Relaxed surfaces of AgGaP2Se6 (Pbca)

Miller indices refer to the conventional cell with roughly a = 7.5 Å, b = 12.2 Å, c = 22.5 Å. A slab's termination, or an adsorbate's site, needn't be the most stable one. Unless it was free, the lattice is the bulk crystal's, which may come from another functional.

A (001) slab with H added as an adsorbate (8 Ag, 8 Ga, 1 H, 16 P and 48 Se atoms, net moment 1 μB), relaxed in r2SCAN+rVV10 with the first 40 atoms held:
81
Lattice="7.4816 0 0 0 12.1443 0 0 0 35.958" pbc="T T F"
Se 2.321 0.086 5.938
Se 1.419 6.158 5.938
Se 3.96 3.24 6.752
Se 7.262 9.312 6.752
P 3.413 1.226 7.505
Ga 2.015 4.455 7.514
P 0.328 7.298 7.505
Ga 1.726 10.527 7.514
Se 0.283 2.871 8.072
Se 3.458 8.943 8.072
Se 5.08 0.151 8.304
Se 6.142 6.223 8.304
P 1.79 1.613 9.085
P 1.951 7.685 9.085
Se 2.794 5.651 9.517
Se 0.946 11.724 9.517
Ag 4.804 1.056 10.728
Ag 6.418 7.128 10.728
Se 2.598 2.432 10.911
Se 1.142 8.504 10.911
Se 6.32 3.64 11.218
Se 4.902 9.712 11.218
Ag 1.058 4.983 11.379
Ag 2.683 11.055 11.379
Se 6.524 0.431 12.625
Se 4.698 6.503 12.625
P 5.53 4.462 13.053
P 5.692 10.535 13.053
Se 1.342 5.926 13.782
Se 2.399 11.998 13.782
Se 4.031 3.219 14.092
Se 7.191 9.291 14.092
Ga 5.761 1.62 14.644
P 7.171 4.847 14.611
Ga 5.461 7.692 14.644
P 4.051 10.919 14.611
Se 0.228 2.838 15.408
Se 3.513 8.91 15.408
Se 6.089 5.974 16.202
Se 5.134 12.046 16.202
Se 2.349 5.963 17.237
Se 1.383 12.044 17.266
Se 3.973 2.83 18.045
Se 7.243 8.911 18.054
Ga 2.032 1.612 18.821
P 3.435 4.844 18.833
Ga 1.721 7.691 18.785
P 0.305 10.916 18.859
Se 3.443 9.298 19.336
Se 0.301 3.212 19.365
Se 5.079 5.935 19.659
Se 6.145 11.991 19.71
P 1.797 4.464 20.398
P 1.956 10.527 20.408
Se 2.808 0.414 20.834
Se 0.966 6.505 20.804
Ag 4.859 4.861 22.006
Ag 6.412 10.976 22.09
Se 2.575 3.66 22.247
Se 1.193 9.694 22.243
Se 4.87 8.521 22.43
Se 6.361 2.407 22.495
Ag 1.117 1.09 22.728
Ag 2.659 7.128 22.721
Se 6.569 5.697 23.814
Se 4.865 11.718 24.09
P 5.798 7.777 24.232
P 5.639 1.659 24.389
Se 1.464 0.266 25.163
Se 2.469 6.379 25.2
Se 4.136 2.938 25.387
Ga 5.886 4.54 25.843
P 4.234 7.407 25.872
Se 0.201 9.32 25.852
P 7.29 1.374 25.958
Ga 5.706 10.663 26.163
Se 0.399 3.406 26.59
H 7.175 8.25 26.746
Se 3.766 9.385 26.795
Se 5.343 6.249 27.424
Se 6.187 0.377 27.61

A (001) slab with H added as an adsorbate (8 Ag, 8 Ga, 1 H, 16 P and 48 Se atoms, net moment 1 μB), relaxed in r2SCAN+rVV10 with the first 40 atoms held:
81
Lattice="7.4816 0 0 0 12.1443 0 0 0 35.958" pbc="T T F"
Se 2.321 0.086 5.938
Se 1.419 6.158 5.938
Se 3.96 3.24 6.752
Se 7.262 9.312 6.752
P 3.413 1.226 7.505
Ga 2.015 4.455 7.514
P 0.328 7.298 7.505
Ga 1.726 10.527 7.514
Se 0.283 2.871 8.072
Se 3.458 8.943 8.072
Se 5.08 0.151 8.304
Se 6.142 6.223 8.304
P 1.79 1.613 9.085
P 1.951 7.685 9.085
Se 2.794 5.651 9.517
Se 0.946 11.724 9.517
Ag 4.804 1.056 10.728
Ag 6.418 7.128 10.728
Se 2.598 2.432 10.911
Se 1.142 8.504 10.911
Se 6.32 3.64 11.218
Se 4.902 9.712 11.218
Ag 1.058 4.983 11.379
Ag 2.683 11.055 11.379
Se 6.524 0.431 12.625
Se 4.698 6.503 12.625
P 5.53 4.462 13.053
P 5.692 10.535 13.053
Se 1.342 5.926 13.782
Se 2.399 11.998 13.782
Se 4.031 3.219 14.092
Se 7.191 9.291 14.092
Ga 5.761 1.62 14.644
P 7.171 4.847 14.611
Ga 5.461 7.692 14.644
P 4.051 10.919 14.611
Se 0.228 2.838 15.408
Se 3.513 8.91 15.408
Se 6.089 5.974 16.202
Se 5.134 12.046 16.202
Se 1.445 12.058 17.224
Se 2.361 5.976 17.306
Se 7.278 8.905 17.99
Se 3.965 2.834 18.102
Ga 2.012 1.611 18.835
P 0.316 10.922 18.769
P 3.411 4.834 18.905
Ga 1.708 7.694 18.854
Se 0.261 3.204 19.363
Se 3.412 9.3 19.442
Se 6.105 12.002 19.526
Se 5.044 5.902 19.777
P 1.726 4.463 20.425
P 1.867 10.55 20.404
Se 2.721 0.422 20.868
Se 0.936 6.52 20.878
Ag 6.571 11.523 22.048
Ag 4.972 4.654 22.059
Se 0.943 9.7 22.158
Se 2.507 3.68 22.306
Se 6.089 2.131 22.384
Se 4.822 8.344 22.628
Ag 1.107 1.395 22.846
Ag 2.732 6.835 22.81
Se 4.691 11.551 23.912
Se 6.591 5.453 23.985
P 5.711 7.489 24.385
P 5.555 1.433 24.458
Se 1.318 12.117 25.037
Se 3.954 2.75 25.328
Se 2.458 6.068 25.3
Se 7.274 8.757 25.314
Ga 5.584 10.394 25.862
Ga 5.749 4.201 25.976
P 4.167 7.131 26.038
P 0.363 0.953 26.712
Se 3.668 9.164 26.755
Se 0.289 3.186 26.85
Se 5.3 5.971 27.552
Se 6.082 12.017 27.573
H 1.284 0.805 27.769

A (001) slab (8 Ag, 8 Ga, 16 P and 48 Se atoms), relaxed in r2SCAN+rVV10 with the first 40 atoms held:
80
Lattice="7.4816 0 0 0 12.1443 0 0 0 35.958" pbc="T T F"
Se 2.321 0.086 5.938
Se 1.419 6.158 5.938
Se 3.96 3.24 6.752
Se 7.262 9.312 6.752
P 3.413 1.226 7.505
Ga 2.015 4.455 7.514
P 0.328 7.298 7.505
Ga 1.726 10.527 7.514
Se 0.283 2.871 8.072
Se 3.458 8.943 8.072
Se 5.08 0.151 8.304
Se 6.142 6.223 8.304
P 1.79 1.613 9.085
P 1.951 7.685 9.085
Se 2.794 5.651 9.517
Se 0.946 11.724 9.517
Ag 4.804 1.056 10.728
Ag 6.418 7.128 10.728
Se 2.598 2.432 10.911
Se 1.142 8.504 10.911
Se 6.32 3.64 11.218
Se 4.902 9.712 11.218
Ag 1.058 4.983 11.379
Ag 2.683 11.055 11.379
Se 6.524 0.431 12.625
Se 4.698 6.503 12.625
P 5.53 4.462 13.053
P 5.692 10.535 13.053
Se 1.342 5.926 13.782
Se 2.399 11.998 13.782
Se 4.031 3.219 14.092
Se 7.191 9.291 14.092
Ga 5.761 1.62 14.644
P 7.171 4.847 14.611
Ga 5.461 7.692 14.644
P 4.051 10.919 14.611
Se 0.228 2.838 15.408
Se 3.513 8.91 15.408
Se 6.089 5.974 16.202
Se 5.134 12.046 16.202
Se 2.351 5.973 17.26
Se 1.393 12.045 17.255
Se 7.254 8.909 18.047
Se 3.967 2.836 18.056
Ga 2.015 1.621 18.814
Ga 1.721 7.693 18.815
P 0.308 10.918 18.844
P 3.428 4.845 18.853
Se 0.285 3.221 19.365
Se 3.45 9.294 19.368
Se 5.079 5.923 19.686
Se 6.139 11.999 19.674
P 1.783 4.462 20.408
P 1.946 10.533 20.404
Se 2.776 0.429 20.833
Se 0.956 6.505 20.835
Ag 4.792 4.96 22.079
Ag 6.423 11.044 22.071
Se 2.563 3.635 22.246
Se 1.157 9.701 22.235
Se 6.32 2.424 22.536
Se 4.877 8.504 22.551
Ag 1.057 1.071 22.723
Ag 2.674 7.127 22.735
Se 6.527 5.642 23.937
Se 4.685 11.708 23.933
P 5.522 1.601 24.365
P 5.685 7.675 24.372
Se 1.332 0.141 25.138
Se 2.395 6.211 25.153
Se 4.015 2.856 25.385
Se 7.195 8.928 25.386
P 7.147 1.216 25.941
Ga 5.746 4.442 25.939
Ga 5.463 10.514 25.939
P 4.063 7.287 25.951
Se 0.214 3.23 26.696
Se 3.516 9.302 26.704
Se 6.061 0.075 27.511
Se 5.153 6.144 27.518

A (001) slab (8 Ag, 8 Ga, 16 P and 48 Se atoms), relaxed in HSE06+D4 with the first 40 atoms held:
80
Lattice="7.4816 0 0 0 12.1443 0 0 0 35.958" pbc="T T F"
Se 2.321 0.086 5.938
Se 1.419 6.158 5.938
Se 3.96 3.24 6.752
Se 7.262 9.312 6.752
P 3.413 1.226 7.505
Ga 2.015 4.455 7.514
P 0.328 7.298 7.505
Ga 1.726 10.527 7.514
Se 0.283 2.871 8.072
Se 3.458 8.943 8.072
Se 5.08 0.151 8.304
Se 6.142 6.223 8.304
P 1.79 1.613 9.085
P 1.951 7.685 9.085
Se 2.794 5.651 9.517
Se 0.946 11.724 9.517
Ag 4.804 1.056 10.728
Ag 6.418 7.128 10.728
Se 2.598 2.432 10.911
Se 1.142 8.504 10.911
Se 6.32 3.64 11.218
Se 4.902 9.712 11.218
Ag 1.058 4.983 11.379
Ag 2.683 11.055 11.379
Se 6.524 0.431 12.625
Se 4.698 6.503 12.625
P 5.53 4.462 13.053
P 5.692 10.535 13.053
Se 1.342 5.926 13.782
Se 2.399 11.998 13.782
Se 4.031 3.219 14.092
Se 7.191 9.291 14.092
Ga 5.761 1.62 14.644
P 7.171 4.847 14.611
Ga 5.461 7.692 14.644
P 4.051 10.919 14.611
Se 0.228 2.838 15.408
Se 3.513 8.91 15.408
Se 6.089 5.974 16.202
Se 5.134 12.046 16.202
Se 2.326 6.012 17.142
Se 1.415 12.084 17.142
Se 3.944 2.896 17.957
Se 7.279 8.968 17.957
Ga 1.999 1.671 18.701
P 3.39 4.894 18.727
Ga 1.741 7.743 18.701
P 0.351 10.966 18.727
Se 0.276 3.276 19.24
Se 3.465 9.348 19.24
Se 5.023 5.998 19.546
Se 6.199 12.07 19.546
P 1.773 4.515 20.262
P 1.967 10.587 20.262
Se 2.809 0.462 20.678
Se 0.932 6.534 20.678
Ag 4.877 4.831 21.842
Ag 6.346 10.903 21.842
Se 2.563 3.684 22.083
Se 1.177 9.756 22.083
Se 6.327 2.384 22.309
Se 4.895 8.457 22.309
Ag 1.148 1.2 22.572
Ag 2.592 7.272 22.572
Se 6.556 5.617 23.694
Se 4.666 11.689 23.694
P 5.519 1.557 24.121
P 5.704 7.629 24.121
Se 1.291 0.081 24.901
Se 2.45 6.153 24.901
Se 4.013 2.808 25.123
Se 7.21 8.88 25.123
P 7.116 1.176 25.68
Ga 5.739 4.402 25.658
P 4.106 7.248 25.68
Ga 5.483 10.474 25.658
Se 0.202 3.18 26.409
Se 3.538 9.252 26.409
Se 6.035 0.044 27.241
Se 5.188 6.116 27.241

A (001) slab with H added as an adsorbate (8 Ag, 8 Ga, 1 H, 16 P and 48 Se atoms, net moment 1 μB), relaxed in HSE06+D4 with the first 40 atoms held:
81
Lattice="7.4816 0 0 0 12.1443 0 0 0 35.958" pbc="T T F"
Se 2.321 0.086 5.938
Se 1.419 6.158 5.938
Se 3.96 3.24 6.752
Se 7.262 9.312 6.752
P 3.413 1.226 7.505
Ga 2.015 4.455 7.514
P 0.328 7.298 7.505
Ga 1.726 10.527 7.514
Se 0.283 2.871 8.072
Se 3.458 8.943 8.072
Se 5.08 0.151 8.304
Se 6.142 6.223 8.304
P 1.79 1.613 9.085
P 1.951 7.685 9.085
Se 2.794 5.651 9.517
Se 0.946 11.724 9.517
Ag 4.804 1.056 10.728
Ag 6.418 7.128 10.728
Se 2.598 2.432 10.911
Se 1.142 8.504 10.911
Se 6.32 3.64 11.218
Se 4.902 9.712 11.218
Ag 1.058 4.983 11.379
Ag 2.683 11.055 11.379
Se 6.524 0.431 12.625
Se 4.698 6.503 12.625
P 5.53 4.462 13.053
P 5.692 10.535 13.053
Se 1.342 5.926 13.782
Se 2.399 11.998 13.782
Se 4.031 3.219 14.092
Se 7.191 9.291 14.092
Ga 5.761 1.62 14.644
P 7.171 4.847 14.611
Ga 5.461 7.692 14.644
P 4.051 10.919 14.611
Se 0.228 2.838 15.408
Se 3.513 8.91 15.408
Se 6.089 5.974 16.202
Se 5.134 12.046 16.202
Se 2.324 5.995 17.149
Se 1.423 12.072 17.134
Se 7.273 8.956 17.947
Se 3.95 2.884 17.962
Ga 2.014 1.645 18.707
P 3.392 4.88 18.733
Ga 1.728 7.724 18.706
P 0.347 10.957 18.712
Se 3.451 9.328 19.243
Se 0.287 3.238 19.27
Se 6.187 12.063 19.517
Se 5.026 5.985 19.553
P 1.782 4.495 20.269
P 1.949 10.567 20.255
Se 2.807 0.428 20.682
Se 0.941 6.513 20.694
Ag 4.921 4.857 21.87
Ag 6.451 11.099 21.894
Se 1.119 9.686 22.029
Se 2.607 3.682 22.09
Se 4.852 8.558 22.417
Se 6.411 2.457 22.473
Ag 2.651 7.195 22.563
Ag 1.208 1.236 22.651
Se 4.74 11.745 23.732
Se 6.483 5.687 23.809
P 5.62 7.697 24.227
P 5.519 1.626 24.258
Se 1.584 11.951 24.778
Se 2.349 6.209 24.937
Se 3.928 2.917 25.094
Se 7.101 8.926 25.293
H 2.34 0.819 25.538
P 3.989 7.303 25.75
Ga 5.627 4.487 25.771
Ga 5.356 10.522 25.773
P 7.011 1.229 25.876
Se 3.392 9.303 26.452
Se 0.015 3.251 26.639
Se 5.028 6.185 27.344
Se 5.757 0.118 27.355

A (001) slab with CO added as an adsorbate (8 Ag, 1 C, 8 Ga, 1 O, 16 P and 48 Se atoms), relaxed in r2SCAN+rVV10 with the first 40 atoms held:
82
Lattice="7.4816 0 0 0 12.1443 0 0 0 35.958" pbc="T T F"
Se 2.321 0.086 5.938
Se 1.419 6.158 5.938
Se 3.96 3.24 6.752
Se 7.262 9.312 6.752
P 3.413 1.226 7.505
Ga 2.015 4.455 7.514
P 0.328 7.298 7.505
Ga 1.726 10.527 7.514
Se 0.283 2.871 8.072
Se 3.458 8.943 8.072
Se 5.08 0.151 8.304
Se 6.142 6.223 8.304
P 1.79 1.613 9.085
P 1.951 7.685 9.085
Se 2.794 5.651 9.517
Se 0.946 11.724 9.517
Ag 4.804 1.056 10.728
Ag 6.418 7.128 10.728
Se 2.598 2.432 10.911
Se 1.142 8.504 10.911
Se 6.32 3.64 11.218
Se 4.902 9.712 11.218
Ag 1.058 4.983 11.379
Ag 2.683 11.055 11.379
Se 6.524 0.431 12.625
Se 4.698 6.503 12.625
P 5.53 4.462 13.053
P 5.692 10.535 13.053
Se 1.342 5.926 13.782
Se 2.399 11.998 13.782
Se 4.031 3.219 14.092
Se 7.191 9.291 14.092
Ga 5.761 1.62 14.644
P 7.171 4.847 14.611
Ga 5.461 7.692 14.644
P 4.051 10.919 14.611
Se 0.228 2.838 15.408
Se 3.513 8.91 15.408
Se 6.089 5.974 16.202
Se 5.134 12.046 16.202
Se 2.351 5.975 17.25
Se 1.389 12.045 17.257
Se 3.965 2.837 18.045
Se 7.251 8.911 18.051
Ga 2.016 1.622 18.811
P 3.429 4.846 18.843
Ga 1.721 7.694 18.807
P 0.309 10.918 18.85
Se 0.286 3.222 19.359
Se 3.451 9.294 19.36
Se 5.079 5.923 19.678
Se 6.142 11.997 19.685
P 1.787 4.461 20.399
P 1.955 10.536 20.405
Se 2.777 0.436 20.832
Se 0.953 6.501 20.822
Ag 4.789 4.977 22.08
Ag 6.431 11.039 22.082
Se 2.573 3.63 22.231
Se 1.179 9.712 22.245
Se 4.924 8.499 22.526
Se 6.333 2.438 22.551
Ag 1.057 1.062 22.733
Ag 2.688 7.177 22.684
Se 6.527 5.632 23.949
Se 4.686 11.72 23.932
P 5.523 1.61 24.373
P 5.697 7.673 24.366
Se 2.391 6.223 25.083
Se 1.328 0.154 25.157
Se 4.011 2.861 25.387
Se 7.192 8.927 25.402
P 4.042 7.298 25.914
Ga 5.455 10.517 25.933
P 7.138 1.224 25.959
Ga 5.743 4.444 25.959
Se 3.492 9.311 26.666
Se 0.189 3.226 26.758
Se 6.044 0.07 27.514
Se 5.09 6.155 27.508
C 1.013 6.245 28.301
O 1.329 7.238 28.732
